Relaxed surfaces of SiAs2Be3Se2 (P-4m2)

Miller indices refer to the conventional cell with roughly a = 3.7 Å, c = 10.6 Å. A slab's termination, or an adsorbate's site, needn't be the most stable one. Unless it was free, the lattice is the bulk crystal's, which may come from another functional.

A (114) slab (12 As, 18 Be, 12 Se and 6 Si atoms), relaxed in r2SCAN:
48
Lattice="5.2601 0 0 0 14.8368 0 0 0 23.3671" pbc="T T F"
As 3.844 5.486 6.772
As 3.911 9.336 6.804
Se 3.952 1.745 6.956
Se 3.99 12.926 7.027
Be 4.918 3.629 7.407
Si 4.941 7.453 7.423
Be 5.043 11.092 7.524
Be 4.987 14.763 7.537
Be 2.69 1.752 8.808
As 1.359 3.552 8.783
Si 2.678 5.506 8.831
Be 2.772 9.251 8.839
Se 1.434 11.076 8.938
Be 2.731 12.906 8.865
Se 1.405 14.741 8.915
As 1.401 7.476 8.974
As 3.991 1.696 10.65
Se 4.023 12.883 10.745
Si 0.056 3.646 10.76
As 3.994 5.596 10.808
Be 0.068 7.41 10.808
Se 4.023 9.24 10.753
Be 0.097 11.054 10.785
Be 0.062 14.727 10.753
Si 2.686 1.784 12.607
Be 2.692 5.54 12.614
Se 1.392 7.384 12.622
Be 2.727 9.213 12.583
Se 1.393 11.027 12.615
Be 2.698 12.857 12.56
As 1.364 14.67 12.559
As 1.361 3.734 12.717
Se 4.064 9.191 14.429
As 4.031 12.791 14.393
Se 4.035 5.526 14.452
Be 0.101 7.361 14.502
Be 0.142 11.015 14.528
Si 0.048 14.761 14.536
As 3.989 1.878 14.584
Be 0.06 3.679 14.559
Be 2.356 5.503 15.83
Be 2.413 9.175 15.843
Si 2.311 12.814 15.944
Be 2.288 1.801 15.96
Se 1.36 7.341 16.34
Se 1.322 3.685 16.411
As 1.281 10.931 16.563
As 1.214 14.78 16.596

A (100) slab (6 As, 9 Be, 6 Se and 3 Si atoms), relaxed in r2SCAN with the first 8 atoms held:
24
Lattice="3.7195 0 0 0 10.4621 0 0 0 23.1986" pbc="T T F"
Be 1.86 2.681 10.669
Se 0 3.96 10.669
Be 1.86 7.781 10.669
As 0 9.017 10.669
Si 0 0 12.529
As 1.86 1.445 12.529
Be 0 5.231 12.529
Se 1.86 6.502 12.529
As 0 9.169 6.791
Se 0 4.038 6.876
Be 1.86 3.01 7.329
Be 1.86 8.129 7.442
Si 0 10.417 8.709
As 1.86 1.407 8.821
Be 0 5.213 8.762
Se 1.86 6.474 8.853
Be 1.86 2.646 14.427
Se 0 3.92 14.408
Be 1.86 7.749 14.42
As 0 8.993 14.393
Be 0 5.585 15.789
Si 0 0.276 15.886
Se 1.86 6.56 16.329
As 1.86 1.474 16.545

A (001) slab (8 As, 12 Be, 8 Se and 4 Si atoms), relaxed in r2SCAN:
32
Lattice="5.2601 0 0 0 5.2601 0 0 0 34.8241" pbc="T T F"
Be 0 0 8.067
Se 1.416 1.416 8.144
Se 3.844 3.844 8.144
Be 2.63 0 9.479
Be 0 2.63 9.479
As 3.946 1.314 10.736
As 1.314 3.946 10.736
Si 0 0 12.179
Si 2.63 2.63 12.181
As 1.315 1.315 13.625
As 3.945 3.945 13.625
Be 2.63 0 14.862
Be 0 2.63 14.862
Se 3.946 1.314 16.141
Se 1.314 3.946 16.141
Be 0 0 17.413
Be 2.63 2.63 17.411
Se 1.316 1.316 18.684
Se 3.944 3.944 18.684
Be 2.63 0 19.962
Be 0 2.63 19.962
As 3.945 1.315 21.199
As 1.315 3.945 21.199
Si 0 0 22.644
Si 2.63 2.63 22.645
As 1.316 1.316 24.088
As 3.944 3.944 24.088
Be 2.63 0 25.345
Be 0 2.63 25.345
Se 4.046 1.214 26.68
Se 1.214 4.046 26.68
Be 2.63 2.63 26.757

A (113) slab (20 As, 30 Be, 20 Se and 10 Si atoms), relaxed in r2SCAN with the first 30 atoms held:
80
Lattice="10.5202 0 0 2.6301 13.1038 0 0 0 24.3992" pbc="T T F"
Se 3.945 2.37 10.384
Se 9.205 2.37 10.384
Be 5.26 0.557 10.664
Be 10.52 0.557 10.664
As 6.575 11.882 10.97
As 11.835 11.882 10.97
Si 2.63 9.937 11.15
Si 7.89 9.937 11.15
As 6.575 7.991 11.33
As 11.835 7.991 11.33
Be 2.63 6.212 11.635
Be 7.89 6.212 11.635
Se 1.315 4.4 11.915
Se 6.575 4.4 11.915
Be 2.63 2.593 12.2
Be 7.89 2.593 12.2
Se 1.315 0.786 12.484
Se 6.575 0.786 12.484
Be 5.26 12.077 12.764
Be 10.52 12.077 12.764
As 3.945 10.298 13.07
As 9.205 10.298 13.07
Si 5.26 8.353 13.249
Si 10.52 8.353 13.249
As 3.945 6.408 13.429
As 9.205 6.408 13.429
Be 5.26 4.629 13.735
Be 10.52 4.629 13.735
Se 3.945 2.816 14.015
Se 9.205 2.816 14.015
As 11.67 11.292 7.061
As 7.133 11.773 7.331
Se 6.577 7.645 7.636
Si 9.668 0.33 7.746
Se 11.821 7.613 7.651
Be 2.283 9.543 7.846
Be 7.584 9.601 7.894
Se 6.639 3.852 8.155
Se 1.259 4.025 8.192
Be 7.566 5.817 8.394
Be 7.898 1.978 8.532
Be 2.322 5.892 8.459
As 6.271 0.124 8.708
As 1.293 0.419 8.713
Be 2.316 2.349 8.952
Si 5.379 11.637 8.965
Si 10.443 11.504 9.059
As 4.009 9.667 9.178
As 9.248 9.508 9.277
Be 5.297 7.85 9.468
Be 10.558 7.757 9.502
Se 4.019 5.992 9.795
Se 9.222 5.972 9.811
Be 5.35 4.125 9.996
Be 10.53 4.17 10.051
Be 5.266 0.99 14.347
Be 10.614 1.088 14.404
Se 6.606 12.27 14.591
Se 11.894 12.345 14.601
Be 7.92 10.422 14.927
Be 2.675 10.548 14.9
As 11.881 8.788 15.121
As 6.635 8.615 15.222
Si 2.553 6.794 15.333
Si 8.01 6.641 15.439
Be 7.57 2.807 15.454
As 6.557 4.753 15.686
As 11.534 5.068 15.687
Be 2.64 3.239 15.857
Be 10.198 12.337 15.958
Be 4.953 12.533 15.984
Se 6.513 1.119 16.213
Se 1.39 1.377 16.238
Be 10.223 8.638 16.506
Si 4.41 4.891 16.643
Be 4.907 8.805 16.551
Se 3.937 10.753 16.742
Se 9.201 10.573 16.768
As 9.772 6.483 17.07
As 3.781 7.034 17.329
